Relaxed point defects in ZnCu2In2S5 (C2221)

Each is one defect in a periodic cell, named by the atoms that it adds and removes. Nearby atoms may have rearranged, and its site needn't be the most stable one. Unless it was free, the lattice is the bulk crystal's, which may come from another functional.

Zn in place of one S atom (Cu16In16S39Zn9, charge -2), relaxed in r2SCAN:
80
Lattice="-10.9991 0 0 -5.4995 0 10.9737 -2.7498 13.8332 -5.4869" pbc="T T T"
In -13.489 12.65 -4.33
In -8.326 12.468 -4.144
S -4.33 13.788 -2.762
S -9.574 8.205 -2.669
S -4.103 8.224 -2.685
S -6.94 11.035 -2.617
S -12.421 10.961 -2.507
In -2.78 4.139 -1.362
In -8.334 4.168 -1.444
Zn -11.031 6.901 -1.372
Zn -5.538 6.916 -1.381
Cu -13.786 9.563 -1.357
Cu -8.286 9.629 -1.39
Cu -11.035 12.39 -1.386
Cu -5.526 12.402 -1.404
S -15.155 10.993 -0.183
S -6.982 8.24 -0.079
S -9.615 11.034 -0.137
S -12.453 8.216 -0.048
S -6.693 13.783 0.046
S -1.432 2.799 0.141
S -6.811 2.971 0.138
S -9.726 5.589 0.064
S -4.204 5.637 0.057
Cu -11.062 4.188 1.322
Zn -8.28 6.907 1.348
In -13.709 12.423 1.256
Cu -2.763 1.405 1.396
Cu -5.456 4.293 1.427
Zn -13.753 6.905 1.372
In -10.998 9.639 1.363
In -5.531 9.649 1.365
In -8.32 12.486 1.437
Cu -7.907 1.673 1.631
S -9.654 2.797 2.547
S -4.151 2.813 2.618
S -15.266 13.794 2.624
S -12.306 5.597 2.675
S -6.834 5.626 2.688
S -15.079 8.228 2.793
S -9.56 8.223 2.808
S -6.978 0.027 2.865
S -12.398 11.031 2.861
S -6.906 11.022 2.927
Cu -16.179 12.135 3.881
In -11.085 1.355 4.047
In -13.766 4.209 4.123
In -8.282 4.177 4.098
Zn -11.006 6.913 4.113
Zn -5.534 6.953 4.125
Cu -13.695 9.554 4.06
Cu -11.011 12.435 4.093
In -5.443 1.418 4.229
Cu -8.319 9.642 4.154
S -9.658 11.054 5.336
S -9.464 0.047 5.422
S -12.438 8.205 5.419
S -6.985 8.243 5.427
S -15.05 10.862 5.363
S -15.228 5.634 5.535
S -12.381 2.805 5.618
S -9.724 5.581 5.553
S -6.915 2.834 5.655
Cu -5.546 4.265 6.84
In -10.996 9.693 6.831
Cu -8.296 1.443 6.867
Cu -13.795 1.451 6.856
Cu -11.033 4.201 6.861
Zn -13.767 6.916 6.852
Zn -8.291 6.916 6.857
In -16.573 9.647 6.933
S -15.188 2.864 7.989
S -9.718 2.776 8.106
S -12.328 5.604 8.15
S -7.114 0.037 8.21
S -6.861 5.611 8.166
In -11.116 1.342 9.646
In -16.288 1.171 9.804
Zn -14.143 0.019 10.957
S -9.503 0 10.971

Zn in place of one S atom (Cu16In16S39Zn9, charge +1, atomic moments summing to 0.7 μB), relaxed in r2SCAN:
80
Lattice="-10.9991 0 0 -5.4995 0 10.9737 -2.7498 13.8332 -5.4869" pbc="T T T"
In -13.616 12.406 -4.101
In -8.208 12.43 -4.11
S -4.263 13.79 -2.766
S -9.542 8.219 -2.661
S -4.074 8.225 -2.671
S -9.82 13.789 -2.744
S -6.889 11.021 -2.578
S -12.39 10.935 -2.481
In -8.305 4.242 -1.438
In -2.734 4.182 -1.367
Zn -11.009 6.918 -1.369
Zn -5.511 6.908 -1.372
Cu -8.263 9.627 -1.36
Cu -5.512 12.438 -1.388
Cu -13.802 9.574 -1.315
Cu -11.033 12.389 -1.341
S -6.97 8.224 -0.077
S -15.157 11.034 -0.148
S -9.622 11.03 -0.134
S -3.965 0.005 -0.002
S -12.458 8.216 -0.048
S -6.886 2.828 0.082
S -1.358 2.764 0.123
S -9.721 5.593 0.074
S -4.214 5.58 0.069
Cu -11.054 4.196 1.336
Cu -2.715 1.394 1.38
Cu -5.512 4.197 1.373
Zn -13.773 6.901 1.377
Zn -8.274 6.913 1.369
In -11.012 9.632 1.384
In -5.525 9.612 1.361
In -13.747 12.412 1.352
In -8.28 12.463 1.378
Cu -8.002 1.627 1.596
S -9.655 2.81 2.578
S -4.134 2.78 2.567
S -12.315 5.588 2.663
S -6.815 5.594 2.659
S -15.066 8.242 2.816
S -9.561 8.233 2.822
S -6.91 11.024 2.905
S -12.381 11.053 2.913
Cu -16.244 12.21 3.867
In -11.026 1.368 4.103
In -5.516 1.422 4.118
In -13.766 4.192 4.105
In -8.278 4.232 4.12
Zn -11.035 6.925 4.105
Zn -5.524 6.923 4.105
Cu -13.771 9.644 4.11
Cu -8.297 9.632 4.148
Cu -10.977 12.447 4.104
S -6.973 8.232 5.412
S -12.468 8.259 5.413
S -15.142 11.015 5.391
S -9.62 11.063 5.355
S -9.47 0.004 5.495
S -3.987 0 5.461
S -15.207 5.616 5.534
Zn -17.333 13.823 5.489
S -12.374 2.795 5.615
S -6.914 2.803 5.628
S -9.737 5.607 5.556
Cu -13.802 1.437 6.821
Cu -11.019 4.199 6.845
Cu -5.564 4.266 6.792
Zn -13.751 6.916 6.849
Cu -8.256 1.395 6.874
Zn -8.28 6.914 6.855
In -16.549 9.584 6.915
In -10.989 9.649 6.852
S -15.149 2.896 7.962
S -9.634 2.815 8.062
S -12.295 5.606 8.141
S -12.557 0.045 8.201
S -6.823 5.614 8.155
S -7.012 0.041 8.257
In -16.349 1.413 9.583
In -10.962 1.401 9.583

Zn in place of one S atom (Cu16In16S39Zn9, charge -1, atomic moments summing to 0.6 μB), relaxed in r2SCAN:
80
Lattice="-10.9991 0 0 -5.4995 0 10.9737 -2.7498 13.8332 -5.4869" pbc="T T T"
In -13.492 12.501 -4.196
In -8.262 12.442 -4.119
S -4.291 13.774 -2.77
S -9.557 8.204 -2.661
S -4.09 8.226 -2.673
S -9.772 13.817 -2.682
S -6.914 11.023 -2.589
S -12.403 10.908 -2.453
In -8.32 4.196 -1.454
In -2.756 4.164 -1.365
Zn -11.024 6.908 -1.366
Zn -5.529 6.917 -1.376
Cu -8.281 9.628 -1.37
Cu -11.037 12.389 -1.365
Cu -5.517 12.422 -1.397
Cu -13.818 9.554 -1.305
S -15.159 11.021 -0.152
S -6.978 8.234 -0.071
S -9.614 11.036 -0.122
S -3.987 0.001 0
S -12.459 8.202 -0.031
S -6.716 13.808 0.017
S -1.4 2.782 0.113
S -6.843 2.898 0.103
S -9.721 5.584 0.065
S -4.214 5.61 0.062
Cu -11.058 4.182 1.323
In -13.73 12.43 1.313
Cu -2.728 1.396 1.388
Cu -5.483 4.242 1.399
Zn -13.767 6.889 1.386
Zn -8.284 6.911 1.359
In -11.009 9.638 1.374
In -5.534 9.639 1.37
In -8.301 12.485 1.424
Cu -7.949 1.632 1.594
S -9.647 2.792 2.548
S -4.14 2.789 2.591
S -12.309 5.581 2.672
S -6.827 5.612 2.669
S -15.071 8.241 2.802
S -9.563 8.231 2.817
S -12.384 11.05 2.89
S -6.903 11.029 2.927
Cu -16.198 12.168 3.892
In -11.057 1.35 4.057
In -13.77 4.194 4.118
In -8.289 4.2 4.095
Zn -11.024 6.918 4.105
Zn -5.537 6.952 4.107
Cu -13.724 9.601 4.084
Cu -10.984 12.446 4.1
In -5.482 1.407 4.17
Cu -8.315 9.645 4.16
S -12.451 8.228 5.416
S -6.98 8.243 5.426
S -15.084 10.925 5.389
S -9.643 11.06 5.361
S -9.468 0.027 5.456
S -15.221 5.641 5.516
S -9.731 5.593 5.549
S -12.371 2.793 5.608
S -6.917 2.822 5.626
Cu -13.797 1.441 6.842
Cu -11.03 4.2 6.848
Cu -5.58 4.29 6.788
Zn -13.761 6.914 6.847
In -10.992 9.672 6.843
Cu -8.272 1.423 6.869
Zn -8.291 6.918 6.856
In -16.561 9.621 6.938
S -15.168 2.925 7.929
S -9.672 2.802 8.077
S -12.309 5.609 8.145
S -12.537 0.004 8.168
S -7.058 0.058 8.239
S -6.847 5.62 8.158
In -11.027 1.377 9.605
In -16.264 1.329 9.662
Zn -14.442 0.006 10.948

Zn in place of one Cu atom (Cu15In16S40Zn9, charge +1), relaxed in r2SCAN:
80
Lattice="-10.9991 0 0 -5.4995 0 10.9737 -2.7498 13.8332 -5.4869" pbc="T T T"
S -12.213 13.826 -5.483
S -6.71 13.829 -5.485
In -13.746 12.411 -4.116
In -8.247 12.421 -4.117
S -4.282 13.827 -2.75
S -9.542 8.233 -2.67
S -4.046 8.233 -2.669
S -9.784 13.831 -2.75
S -12.369 11.027 -2.586
S -6.875 11.03 -2.585
In -8.212 4.164 -1.403
In -2.778 4.23 -1.407
Zn -11.021 6.944 -1.402
Zn -5.496 6.925 -1.369
Cu -13.748 9.634 -1.374
Cu -8.25 9.636 -1.37
Cu -11.001 12.436 -1.376
Cu -5.502 12.434 -1.374
S -15.121 11.034 -0.163
S -9.626 11.037 -0.163
S -12.445 8.238 -0.074
S -6.948 8.239 -0.074
S -12.214 13.831 0.001
S -1.388 2.786 0.126
S -9.675 5.61 0.051
S -4.206 5.594 0.077
S -6.865 2.797 0.155
Zn -13.771 6.94 1.343
Cu -8.231 1.388 1.352
Cu -2.755 1.393 1.387
Zn -10.993 4.202 1.371
Cu -5.497 4.198 1.37
Zn -8.219 6.946 1.396
In -10.995 9.649 1.371
In -5.494 9.646 1.372
In -13.75 12.422 1.373
In -8.245 12.421 1.368
S -9.604 2.786 2.618
S -4.128 2.798 2.586
S -12.315 5.608 2.689
S -6.785 5.6 2.663
S -15.04 8.235 2.814
S -9.546 8.237 2.815
S -12.369 11.036 2.901
S -6.872 11.033 2.903
In -11.027 1.36 4.145
In -5.501 1.382 4.112
In -13.78 4.164 4.146
In -8.212 4.231 4.146
Zn -10.971 6.945 4.142
Zn -5.49 6.925 4.115
Cu -13.741 9.635 4.111
Cu -8.243 9.633 4.117
Cu -16.492 12.434 4.111
Cu -10.993 12.438 4.112
S -15.117 11.031 5.323
S -9.623 11.03 5.324
S -12.448 8.234 5.413
S -6.945 8.233 5.412
S -3.966 -0.001 5.486
S -6.872 2.79 5.636
S -15.197 5.602 5.562
S -9.7 5.597 5.569
S -12.366 2.803 5.654
Cu -5.5 4.199 6.84
Cu -13.748 1.396 6.857
Cu -8.248 1.397 6.854
Cu -10.991 4.202 6.872
Zn -13.743 6.916 6.86
Zn -8.244 6.926 6.86
In -16.49 9.64 6.854
In -10.996 9.64 6.86
S -15.125 2.805 8.062
S -9.62 2.792 8.077
S -6.788 5.594 8.144
S -12.528 0.001 8.228
S -7.03 0 8.224
S -12.291 5.602 8.158
In -10.992 1.382 9.602
In -5.464 1.361 9.568

Zn in place of one In atom (Cu16In15S40Zn9, charge -1), relaxed in r2SCAN:
80
Lattice="-10.9991 0 0 -5.4995 0 10.9737 -2.7498 13.8332 -5.4869" pbc="T T T"
S -12.286 13.749 -5.41
Zn -13.747 12.429 -4.115
In -8.248 12.426 -4.118
S -4.215 13.754 -2.829
S -4.048 8.233 -2.673
S -9.573 8.255 -2.686
S -12.451 11.105 -2.66
S -6.872 11.026 -2.593
In -8.256 4.19 -1.377
In -2.742 4.188 -1.376
Zn -10.996 6.926 -1.375
Zn -5.499 6.919 -1.383
Cu -8.258 9.636 -1.378
Cu -13.735 9.668 -1.408
Cu -11.045 12.422 -1.405
Cu -5.468 12.448 -1.416
S -15.121 11.036 -0.157
S -9.638 11.044 -0.17
S -12.454 8.248 -0.083
S -6.952 8.236 -0.077
S -6.706 13.824 -0.016
S -1.37 2.798 0.147
S -9.698 5.604 0.073
S -4.2 5.595 0.067
S -6.89 2.79 0.156
Cu -8.283 1.363 1.348
Cu -2.711 1.372 1.386
Cu -10.999 4.201 1.368
Cu -5.501 4.194 1.366
Zn -13.745 6.917 1.364
Zn -8.244 6.917 1.377
In -10.995 9.643 1.369
In -5.499 9.645 1.368
In -13.745 12.436 1.374
In -8.252 12.435 1.365
S -9.627 2.798 2.586
S -4.111 2.796 2.58
S -7.033 -0.001 2.74
S -12.293 5.606 2.67
S -6.795 5.594 2.673
S -15.045 8.234 2.814
S -9.541 8.246 2.82
S -15.293 13.825 2.752
S -12.358 11.043 2.907
S -6.876 11.036 2.892
In -11.028 1.33 4.049
In -5.493 1.391 4.103
In -13.74 4.191 4.113
In -8.257 4.186 4.111
Zn -10.993 6.927 4.121
Zn -5.495 6.92 4.125
Cu -13.736 9.634 4.115
Cu -8.264 9.672 4.139
Cu -10.952 12.42 4.144
Cu -16.53 12.447 4.15
S -15.122 11.027 5.326
S -6.95 8.237 5.408
S -12.422 8.256 5.426
S -9.542 11.11 5.397
S -9.47 0.007 5.486
S -12.363 2.774 5.612
S -6.864 2.804 5.634
S -15.185 5.599 5.565
S -9.699 5.595 5.561
Cu -11.014 4.195 6.842
In -10.932 9.699 6.83
Cu -13.751 1.398 6.854
Cu -8.25 1.41 6.853
Cu -5.485 4.196 6.864
Zn -13.744 6.948 6.859
Zn -8.244 6.92 6.857
In -16.559 9.698 6.878
S -15.136 2.776 8.098
S -9.635 2.805 8.074
S -12.307 5.596 8.149
S -7.03 0.007 8.222
S -6.793 5.595 8.154
In -11.004 1.389 9.606
In -5.469 1.327 9.66
S -9.465 0 10.971

In in place of one S atom (Cu16In17S39Zn8, charge +1), loosely relaxed in r2SCAN:
80
Lattice="-10.9991 0 0 -5.4995 0 10.9737 -2.7498 13.8332 -5.4869" pbc="T T T"
In -8.19 12.435 -4.1
In -13.647 12.277 -3.967
S -4.292 13.789 -2.755
S -9.536 8.207 -2.653
S -4.084 8.219 -2.665
S -9.792 13.796 -2.721
S -6.893 11.014 -2.569
S -12.374 10.84 -2.387
In -8.3 4.255 -1.451
In -2.755 4.206 -1.37
Zn -11.017 6.915 -1.367
Zn -5.524 6.913 -1.368
Cu -8.273 9.625 -1.356
Cu -11.029 12.392 -1.359
Cu -5.524 12.432 -1.376
Cu -13.845 9.517 -1.252
S -6.979 8.227 -0.073
S -15.166 11.027 -0.145
S -9.62 11.032 -0.127
S -3.962 0.007 -0.003
S -12.459 8.181 -0.013
S -6.731 13.829 -0.003
S -1.379 2.779 0.103
S -6.853 2.853 0.069
S -9.721 5.59 0.07
S -4.227 5.588 0.077
Cu -11.054 4.187 1.321
In -13.719 12.4 1.317
Cu -2.722 1.406 1.382
Cu -5.506 4.203 1.388
Zn -13.774 6.876 1.4
Zn -8.282 6.912 1.369
In -11.011 9.624 1.378
In -5.532 9.609 1.361
In -8.285 12.459 1.392
Cu -7.906 1.693 1.652
S -9.644 2.808 2.559
S -4.128 2.784 2.575
S -12.306 5.571 2.668
S -6.818 5.601 2.658
S -15.068 8.247 2.811
S -9.56 8.236 2.825
S -6.901 11.024 2.923
S -12.377 11.051 2.906
Cu -16.144 12.136 3.806
In -11.033 1.367 4.082
In -5.494 1.434 4.146
In -13.767 4.199 4.116
In -8.284 4.24 4.113
Zn -11.034 6.923 4.1
Zn -5.533 6.945 4.096
Cu -13.767 9.644 4.103
Cu -10.986 12.439 4.098
Cu -8.312 9.641 4.163
S -6.98 8.241 5.416
S -12.476 8.251 5.401
S -15.119 10.992 5.413
S -9.647 11.052 5.371
S -9.464 0.012 5.47
S -15.211 5.646 5.507
In -17.368 13.818 5.485
S -12.365 2.794 5.607
S -6.923 2.817 5.622
S -9.74 5.609 5.552
Cu -5.596 4.314 6.749
Cu -13.781 1.429 6.831
Cu -11.021 4.203 6.837
Zn -13.758 6.915 6.843
Cu -8.267 1.403 6.862
Zn -8.288 6.92 6.854
In -16.553 9.57 6.938
In -11.008 9.629 6.855
S -15.121 2.982 7.872
S -9.635 2.824 8.051
S -12.29 5.616 8.13
S -12.521 0.032 8.175
S -7.038 0.042 8.241
S -6.834 5.625 8.15
In -5.381 1.536 9.45
In -10.946 1.401 9.573

In in place of one S atom (Cu16In17S39Zn8, charge +3), relaxed in r2SCAN:
80
Lattice="-10.9991 0 0 -5.4995 0 10.9737 -2.7498 13.8332 -5.4869" pbc="T T T"
In -11.709 13.802 -5.474
In -8.175 12.44 -4.096
In -13.855 12.308 -3.991
S -9.543 8.23 -2.661
S -4.061 8.234 -2.67
S -9.786 13.794 -2.715
S -6.872 11.013 -2.579
S -12.366 10.993 -2.527
In -2.763 4.237 -1.37
In -8.31 4.266 -1.424
Zn -11.005 6.92 -1.369
Zn -5.515 6.913 -1.376
Cu -8.251 9.62 -1.366
Cu -5.529 12.433 -1.37
Cu -13.762 9.606 -1.347
Cu -11.009 12.387 -1.328
S -15.151 11.032 -0.161
S -9.619 11.016 -0.152
S -12.457 8.23 -0.071
S -6.977 8.22 -0.087
S -12.212 13.827 0.003
S -6.881 2.819 0.076
S -9.728 5.598 0.08
S -4.236 5.589 0.082
S -1.389 2.798 0.15
Cu -11.05 4.201 1.346
In -5.512 9.579 1.341
In -13.732 12.389 1.339
In -8.263 12.436 1.347
Cu -2.745 1.417 1.38
Cu -5.524 4.195 1.38
Zn -13.768 6.909 1.365
Zn -8.271 6.912 1.371
In -11.008 9.62 1.376
Cu -7.931 1.693 1.681
S -9.644 2.826 2.593
S -4.139 2.799 2.58
S -12.31 5.598 2.653
S -6.816 5.595 2.663
S -9.81 13.824 2.729
S -1.562 0.01 2.76
S -15.063 8.234 2.815
S -9.56 8.234 2.819
S -12.388 11.033 2.905
S -6.896 11.01 2.889
Cu -16.166 12.136 3.782
In -11.001 1.399 4.133
In -5.491 1.449 4.145
In -13.756 4.215 4.102
In -8.269 4.26 4.144
Zn -11.03 6.922 4.1
Zn -5.515 6.915 4.106
Cu -13.785 9.639 4.102
Cu -8.284 9.62 4.131
Cu -11.002 12.424 4.097
S -9.65 11.025 5.325
S -12.493 8.243 5.392
S -6.975 8.229 5.402
S -15.117 11.02 5.397
S -3.971 0.009 5.474
S -15.206 5.605 5.55
S -12.376 2.807 5.625
S -9.744 5.616 5.569
S -6.91 2.803 5.65
Cu -13.782 1.446 6.828
Cu -11.015 4.207 6.85
Cu -5.542 4.253 6.811
Cu -8.276 1.392 6.857
Zn -13.758 6.914 6.852
Zn -8.273 6.914 6.856
In -16.537 9.56 6.887
In -11.029 9.587 6.851
S -15.149 2.848 7.998
S -9.62 2.826 8.057
S -12.3 5.603 8.141
S -12.533 0.05 8.188
S -6.811 5.613 8.155
In -5.56 1.477 9.508
In -10.929 1.408 9.576
S -9.445 0.005 10.968

In in place of one S atom (Cu16In17S39Zn8, charge -1), loosely relaxed in r2SCAN:
80
Lattice="-10.9991 0 0 -5.4995 0 10.9737 -2.7498 13.8332 -5.4869" pbc="T T T"
In -13.655 12.553 -4.225
In -8.28 12.459 -4.116
S -9.574 8.217 -2.668
S -4.097 8.215 -2.68
S -4.378 13.799 -2.73
S -6.928 11.019 -2.596
S -12.428 10.955 -2.501
In -8.332 4.179 -1.44
In -2.782 4.178 -1.373
Zn -11.024 6.908 -1.374
Zn -5.542 6.915 -1.378
Cu -8.291 9.626 -1.376
Cu -11.035 12.386 -1.39
Cu -5.544 12.392 -1.367
Cu -13.793 9.557 -1.348
S -15.156 10.991 -0.176
S -12.453 8.212 -0.051
S -6.985 8.239 -0.078
S -9.625 11.034 -0.136
S -1.444 2.811 0.134
S -6.79 2.956 0.116
S -9.723 5.591 0.065
S -4.208 5.637 0.063
S -6.697 13.787 0.067
In -13.682 12.397 1.244
Cu -11.053 4.188 1.316
Cu -2.772 1.414 1.385
Cu -5.455 4.282 1.427
Zn -13.75 6.907 1.374
Zn -8.277 6.908 1.352
In -10.998 9.624 1.364
In -5.53 9.629 1.365
In -8.324 12.475 1.43
Cu -7.816 1.753 1.732
S -9.651 2.796 2.545
S -4.14 2.818 2.624
S -15.218 13.805 2.605
S -12.298 5.597 2.666
S -6.828 5.622 2.679
S -15.075 8.225 2.799
S -9.554 8.226 2.811
S -6.942 0.022 2.89
S -12.39 11.025 2.864
S -6.904 11.021 2.927
Cu -16.08 12.052 3.762
In -11.083 1.362 4.051
In -13.756 4.227 4.122
In -8.277 4.193 4.098
Zn -11.004 6.914 4.108
Zn -5.532 6.946 4.122
Cu -13.7 9.56 4.062
Cu -11.02 12.432 4.102
In -5.418 1.438 4.247
Cu -8.31 9.639 4.159
S -9.69 11.024 5.338
S -9.466 0.042 5.41
S -12.448 8.199 5.414
S -6.98 8.242 5.424
S -15.034 10.879 5.378
S -15.227 5.632 5.534
S -9.724 5.586 5.55
S -12.383 2.807 5.616
S -6.913 2.836 5.651
Cu -8.304 1.446 6.838
Cu -11.04 4.217 6.85
Cu -5.552 4.27 6.828
In -11.018 9.651 6.849
Cu -13.79 1.455 6.862
Zn -13.777 6.917 6.854
Zn -8.287 6.916 6.852
In -16.575 9.642 6.928
S -15.19 2.872 7.983
S -9.691 2.806 8.075
S -12.332 5.605 8.149
S -7.14 0.03 8.195
S -6.848 5.619 8.159
In -11.045 1.37 9.605
In -5.419 1.259 9.703
In -14.227 0.005 10.969
S -9.496 0.003 10.971

In in place of one S atom (Cu16In17S39Zn8, charge +2, atomic moments summing to 0.7 μB), loosely relaxed in r2SCAN:
80
Lattice="-10.9991 0 0 -5.4995 0 10.9737 -2.7498 13.8332 -5.4869" pbc="T T T"
In -8.183 12.437 -4.1
In -13.75 12.288 -3.976
S -9.537 8.217 -2.657
S -4.075 8.223 -2.667
S -9.79 13.795 -2.721
S -4.302 13.809 -2.736
S -6.886 11.013 -2.572
S -12.374 10.908 -2.445
In -2.76 4.22 -1.372
In -8.3 4.265 -1.439
Zn -11.007 6.918 -1.368
Zn -5.52 6.912 -1.37
Cu -8.263 9.622 -1.358
Cu -5.53 12.429 -1.371
Cu -13.808 9.555 -1.29
Cu -11.015 12.389 -1.345
S -6.975 8.224 -0.078
S -15.16 11.029 -0.15
S -9.618 11.023 -0.137
S -12.456 8.204 -0.041
S -6.866 2.84 0.069
S -1.384 2.787 0.124
S -9.723 5.591 0.075
S -4.229 5.589 0.08
Cu -11.055 4.193 1.332
In -13.723 12.395 1.327
Cu -2.725 1.405 1.382
Cu -5.514 4.197 1.382
Zn -13.773 6.895 1.386
Zn -8.277 6.913 1.369
In -11.006 9.621 1.38
In -5.525 9.597 1.358
In -8.271 12.447 1.37
Cu -7.917 1.69 1.657
S -9.643 2.815 2.572
S -4.131 2.789 2.573
S -12.308 5.587 2.661
S -6.817 5.597 2.658
S -15.066 8.24 2.818
S -9.556 8.234 2.824
S -12.381 11.043 2.909
S -6.899 11.024 2.913
Cu -16.152 12.144 3.803
In -11.018 1.383 4.105
In -5.491 1.439 4.142
In -13.757 4.201 4.107
In -8.279 4.25 4.125
Zn -11.031 6.925 4.1
Zn -5.527 6.925 4.104
Cu -13.777 9.646 4.106
Cu -10.988 12.436 4.099
Cu -8.298 9.631 4.151
S -9.649 11.038 5.35
S -12.482 8.25 5.4
S -6.977 8.233 5.411
S -15.121 11.007 5.409
S -9.463 0.003 5.477
S -3.977 0.004 5.479
S -15.204 5.623 5.529
In -17.327 13.816 5.488
S -12.368 2.799 5.615
S -6.918 2.806 5.631
S -9.742 5.612 5.56
Cu -13.783 1.436 6.827
Cu -11.018 4.202 6.841
Cu -5.575 4.285 6.769
Zn -13.754 6.916 6.848
Cu -8.273 1.398 6.858
Zn -8.282 6.916 6.855
In -16.546 9.564 6.917
In -11.016 9.614 6.856
S -15.133 2.926 7.923
S -9.627 2.824 8.055
S -12.291 5.611 8.134
S -12.525 0.041 8.179
S -7.049 0.019 8.227
S -6.82 5.619 8.152
In -5.477 1.523 9.462
In -10.94 1.405 9.574
S -9.454 0.008 10.969

In in place of one Cu atom (Cu15In17S40Zn8, charge +2), relaxed in r2SCAN:
80
Lattice="-10.9991 0 0 -5.4995 0 10.9737 -2.7498 13.8332 -5.4869" pbc="T T T"
S -12.2 13.801 -5.473
S -6.729 13.825 -5.471
In -13.749 12.396 -4.116
In -8.25 12.374 -4.116
S -9.774 13.824 -2.762
S -4.302 13.801 -2.762
S -9.543 8.236 -2.667
S -4.04 8.233 -2.664
S -12.374 11.013 -2.59
S -6.867 11.021 -2.579
In -8.247 4.238 -1.373
Zn -10.985 6.933 -1.366
Zn -5.494 6.929 -1.373
Cu -13.749 9.627 -1.368
Cu -8.248 9.631 -1.376
Cu -10.965 12.39 -1.43
Cu -5.509 12.425 -1.366
In -2.683 4.289 -1.29
S -15.145 11.01 -0.165
S -9.639 11.017 -0.165
S -12.456 8.23 -0.078
S -6.962 8.228 -0.085
S -12.33 13.736 -0.101
S -9.71 5.597 0.079
S -4.212 5.612 0.093
S -6.892 2.823 0.167
S -1.383 2.784 0.177
In -8.168 12.329 1.306
Cu -8.241 1.389 1.359
Cu -2.764 1.39 1.381
Cu -11.001 4.203 1.37
Cu -5.5 4.21 1.37
Zn -13.74 6.923 1.385
Zn -8.256 6.922 1.362
In -10.997 9.599 1.372
In -5.498 9.583 1.372
In -13.831 12.329 1.435
S -9.615 2.789 2.563
S -4.107 2.828 2.573
S -12.285 5.599 2.667
S -6.782 5.615 2.652
S -15.034 8.23 2.831
S -9.541 8.23 2.824
S -9.672 13.734 2.841
S -12.36 11.017 2.907
S -6.855 11.009 2.907
In -5.415 1.336 4.019
In -11.094 1.457 4.026
In -8.314 4.291 4.032
In -13.749 4.238 4.116
Zn -11.009 6.932 4.115
Zn -5.496 6.929 4.124
Cu -13.745 9.631 4.123
Cu -8.245 9.626 4.114
Cu -16.491 12.423 4.106
Cu -11.037 12.388 4.173
S -15.132 11.022 5.322
S -9.624 11.013 5.332
S -12.454 8.235 5.414
S -6.956 8.231 5.41
S -3.949 0.006 5.497
S -6.77 2.899 5.53
S -12.383 2.807 5.638
S -15.198 5.611 5.566
S -9.705 5.609 5.568
Cu -11.047 4.246 6.815
Cu -13.752 1.421 6.853
In -8.249 1.401 6.855
Cu -5.449 4.246 6.905
Zn -13.746 6.928 6.863
Zn -8.246 6.931 6.861
In -16.496 9.615 6.853
In -10.999 9.614 6.865
S -15.112 2.808 8.078
S -12.555 0.005 8.215
S -9.725 2.898 8.184
S -12.293 5.612 8.155
S -6.789 5.61 8.152
In -11.086 1.335 9.69
In -16.405 1.455 9.684

In in place of one Cu atom (Cu15In17S40Zn8, charge +1, atomic moments summing to 0.7 μB), relaxed in r2SCAN:
80
Lattice="-10.9991 0 0 -5.4995 0 10.9737 -2.7498 13.8332 -5.4869" pbc="T T T"
S -12.177 13.797 -5.452
S -6.733 13.825 -5.484
In -13.75 12.4 -4.114
In -8.248 12.382 -4.118
S -9.765 13.825 -2.753
S -4.324 13.801 -2.785
S -9.545 8.239 -2.669
S -4.036 8.221 -2.663
S -12.372 11.002 -2.599
S -6.868 11.02 -2.58
In -8.24 4.236 -1.368
Zn -10.989 6.934 -1.37
Zn -5.493 6.922 -1.37
Cu -13.745 9.623 -1.369
Cu -8.251 9.634 -1.378
Cu -10.962 12.389 -1.433
Cu -5.502 12.421 -1.369
In -2.712 4.279 -1.294
S -15.158 10.985 -0.168
S -9.628 11.025 -0.164
S -12.451 8.232 -0.071
S -6.967 8.223 -0.092
S -12.367 13.695 -0.143
S -9.716 5.601 0.075
S -4.211 5.629 0.108
S -6.909 2.829 0.192
S -1.37 2.795 0.162
In -8.161 12.34 1.329
Cu -8.248 1.395 1.388
Cu -2.759 1.397 1.352
Cu -11.002 4.206 1.371
Cu -5.501 4.212 1.371
Zn -13.736 6.923 1.391
Zn -8.262 6.923 1.354
In -10.996 9.619 1.371
In -5.498 9.565 1.373
In -13.837 12.338 1.412
S -9.631 2.796 2.581
S -4.091 2.831 2.553
S -6.787 5.631 2.64
S -12.283 5.602 2.673
S -15.028 8.223 2.837
S -9.545 8.231 2.817
S -12.367 11.027 2.903
S -6.84 10.987 2.91
S -9.63 13.7 2.875
In -11.101 1.429 4.031
In -5.414 1.362 4.028
In -8.289 4.278 4.037
In -13.758 4.235 4.114
Zn -11.004 6.931 4.119
Zn -5.498 6.922 4.121
Cu -13.741 9.632 4.12
Cu -8.247 9.623 4.114
Cu -16.49 12.42 4.107
Cu -11.03 12.391 4.17
S -15.125 11.018 5.32
S -9.623 11.002 5.341
S -12.447 8.24 5.415
S -6.961 8.219 5.407
S -3.941 0.005 5.49
S -6.737 2.934 5.506
S -12.387 2.809 5.632
S -15.19 5.623 5.569
S -9.705 5.604 5.562
Cu -11.056 4.252 6.812
In -16.5 9.61 6.844
Cu -13.753 1.423 6.856
In -8.256 1.399 6.859
Cu -5.447 4.25 6.91
Zn -13.745 6.939 6.862
Zn -8.247 6.915 6.861
In -10.993 9.613 6.873
S -15.111 2.811 8.087
S -12.559 0.005 8.217
S -9.766 2.94 8.214
S -12.304 5.625 8.156
S -6.792 5.606 8.161
In -16.402 1.43 9.682
In -11.089 1.36 9.684
